Relaxed structures: P42/m La2Pd2O5(100) on P63/mmc MoS2(0001)

1 cell of La2Pd2O5(100) on 4 of MoS2(0001), with [001] along [1-100]; the film is strained by −2.0% and −4.9% in the plane and +3.8% along its normal. The learned potential PET-MAD placed the film on the substrate, for up to three pairs of terminations. DFT then relaxed up to 6 Å on each side of the interface, with the rest of the substrate held and the rest of the film rigid, and the same atoms of each slab alone.

The interface (16 La, 16 Mo, 40 O, 16 Pd and 32 S atoms), relaxed in r2SCAN+rVV10:
120
Lattice="0 5.4989 0 -6.3495 0 0 0 0 64.8" pbc="T T F"
S -4.763 0.918 6.774
S -1.589 0.918 6.774
S -3.176 3.667 6.774
S -0.001 3.667 6.774
Mo -3.177 1.833 8.329
Mo -0.002 1.833 8.329
Mo -4.764 4.583 8.329
Mo -1.59 4.583 8.329
S -4.764 0.918 9.885
S -1.589 0.918 9.885
S -3.177 3.668 9.885
S -0.002 3.668 9.885
S -3.175 1.833 12.934
S 0 1.833 12.934
S -4.762 4.582 12.934
S -1.587 4.582 12.934
Mo -4.762 0.916 14.49
Mo -1.587 0.916 14.49
Mo -3.175 3.666 14.49
Mo 0 3.666 14.49
S -3.175 1.833 16.046
S 0 1.833 16.046
S -4.762 4.582 16.046
S -1.587 4.582 16.046
S -4.762 0.916 19.136
S -1.587 0.916 19.136
S -3.175 3.666 19.136
S 0 3.666 19.136
Mo -3.175 1.833 20.691
Mo 0 1.833 20.691
Mo -4.762 4.582 20.691
Mo -1.587 4.582 20.691
S -4.762 0.916 22.247
S -1.587 0.916 22.247
S -3.175 3.666 22.247
S 0 3.666 22.247
S -6.34 1.847 25.34
S -3.171 1.834 25.329
S -4.761 4.605 25.318
S -1.578 4.604 25.32
Mo -4.754 0.92 26.897
Mo -1.582 0.928 26.888
Mo -6.341 3.695 26.881
Mo -3.172 3.683 26.858
S -6.335 1.867 28.434
S -3.171 1.858 28.438
S -4.743 4.587 28.441
S -1.599 4.585 28.434
O -6.294 5.333 30.645
La -1.445 1.284 31.291
O -3.334 0.066 31.94
O -3.408 2.762 31.888
La -5.284 4.251 32.287
Pd -2.14 4.113 32.674
O -0.782 2.725 33.206
Pd -3.98 1.431 33.285
O -0.822 5.488 33.34
O -4.639 0.011 34.572
Pd -1.466 1.403 34.616
O -4.644 2.816 34.599
Pd -3.304 4.165 35.248
La -0.153 4.155 35.59
O -2.08 0.094 36.028
O -2.076 2.741 36.016
La -4.16 1.411 36.63
O -5.843 0.015 37.403
O -5.842 2.799 37.406
La -1.175 1.406 38.18
O -3.283 0.093 38.784
O -3.282 2.739 38.78
La -5.21 4.164 39.237
Pd -2.075 4.16 39.568
O -0.75 0.01 40.237
Pd -3.9 1.414 40.186
O -0.76 2.791 40.228
O -4.574 0.028 41.508
O -4.583 2.809 41.498
Pd -1.428 1.406 41.552
Pd -3.257 4.157 42.163
La -0.125 4.152 42.503
O -2.052 0.076 42.954
O -2.051 2.726 42.952
La -4.16 1.411 43.558
O -5.843 0.015 44.331
O -5.842 2.799 44.334
La -1.175 1.406 45.108
O -3.283 0.093 45.712
O -3.282 2.739 45.708
La -5.21 4.164 46.165
Pd -2.075 4.16 46.496
Pd -3.9 1.414 47.114
O -0.75 0.01 47.165
O -0.76 2.791 47.156
O -4.574 0.028 48.437
O -4.583 2.809 48.426
Pd -1.428 1.406 48.48
Pd -3.257 4.157 49.091
La -0.125 4.152 49.431
O -2.052 0.076 49.882
O -2.051 2.726 49.88
La -4.16 1.411 50.486
O -5.843 0.015 51.259
O -5.842 2.799 51.263
La -1.175 1.406 52.036
O -3.264 0.068 52.64
O -3.264 2.724 52.633
La -5.2 4.16 53.089
Pd -2.038 4.145 53.412
Pd -3.876 1.405 54.03
O -0.715 0.003 54.075
O -0.71 2.799 54.112
O -4.514 2.816 55.319
O -4.562 0.067 55.419
Pd -1.363 1.38 55.401
Pd -3.196 4.196 55.978
La -0.047 4.048 56.435
O -2.023 2.742 56.743
O -1.947 0.046 56.783
La -3.957 1.533 57.325
O -5.29 3.045 58.06

The strained slab of P42/m La2Pd2O5(100) alone (16 La, 40 O and 16 Pd atoms), relaxed in r2SCAN+rVV10:
72
Lattice="0 5.4989 0 -6.3495 0 0 0 0 40.96" pbc="T T F"
O -0.005 5.312 6.769
La -1.417 1.282 7.455
O -3.405 2.775 8.032
O -3.328 0.084 8.089
La -5.289 4.28 8.414
Pd -2.141 4.125 8.828
Pd -3.977 1.449 9.432
O -0.777 2.745 9.364
O -0.82 0.008 9.488
O -4.636 0.028 10.722
O -4.642 2.832 10.747
Pd -1.464 1.421 10.77
Pd -3.303 4.181 11.398
La -0.148 4.168 11.736
O -2.078 0.108 12.178
O -2.076 2.756 12.168
La -4.16 1.424 12.779
O -5.843 0.029 13.552
O -5.841 2.813 13.555
La -1.175 1.419 14.329
O -3.282 0.106 14.933
O -3.282 2.752 14.929
La -5.209 4.177 15.386
Pd -2.075 4.173 15.717
Pd -3.9 1.427 16.335
O -0.75 0.023 16.386
O -0.76 2.804 16.377
O -4.583 2.822 17.647
O -4.574 0.042 17.657
Pd -1.428 1.419 17.701
Pd -3.257 4.17 18.312
La -0.125 4.165 18.652
O -2.052 0.089 19.103
O -2.051 2.739 19.101
La -4.16 1.424 19.707
O -5.843 0.029 20.48
O -5.841 2.813 20.483
La -1.175 1.419 21.257
O -3.282 0.106 21.861
O -3.282 2.752 21.857
La -5.209 4.177 22.314
Pd -2.075 4.173 22.645
O -0.75 0.023 23.314
Pd -3.9 1.427 23.263
O -0.76 2.804 23.305
O -4.574 0.042 24.586
Pd -1.428 1.419 24.63
O -4.583 2.822 24.575
Pd -3.257 4.17 25.24
La -0.125 4.165 25.58
O -2.052 0.089 26.031
O -2.051 2.739 26.029
La -4.16 1.424 26.635
O -5.843 0.029 27.408
O -5.841 2.813 27.412
La -1.175 1.419 28.185
O -3.263 0.082 28.789
O -3.263 2.737 28.782
La -5.2 4.173 29.238
Pd -2.038 4.158 29.561
O -0.715 0.017 30.224
Pd -3.876 1.418 30.179
O -0.71 2.813 30.261
Pd -1.363 1.394 31.55
O -4.514 2.829 31.468
O -4.562 0.08 31.568
Pd -3.196 4.21 32.127
La -0.047 4.062 32.584
O -1.947 0.06 32.932
O -2.023 2.756 32.892
La -3.957 1.546 33.474
O -5.29 3.059 34.21
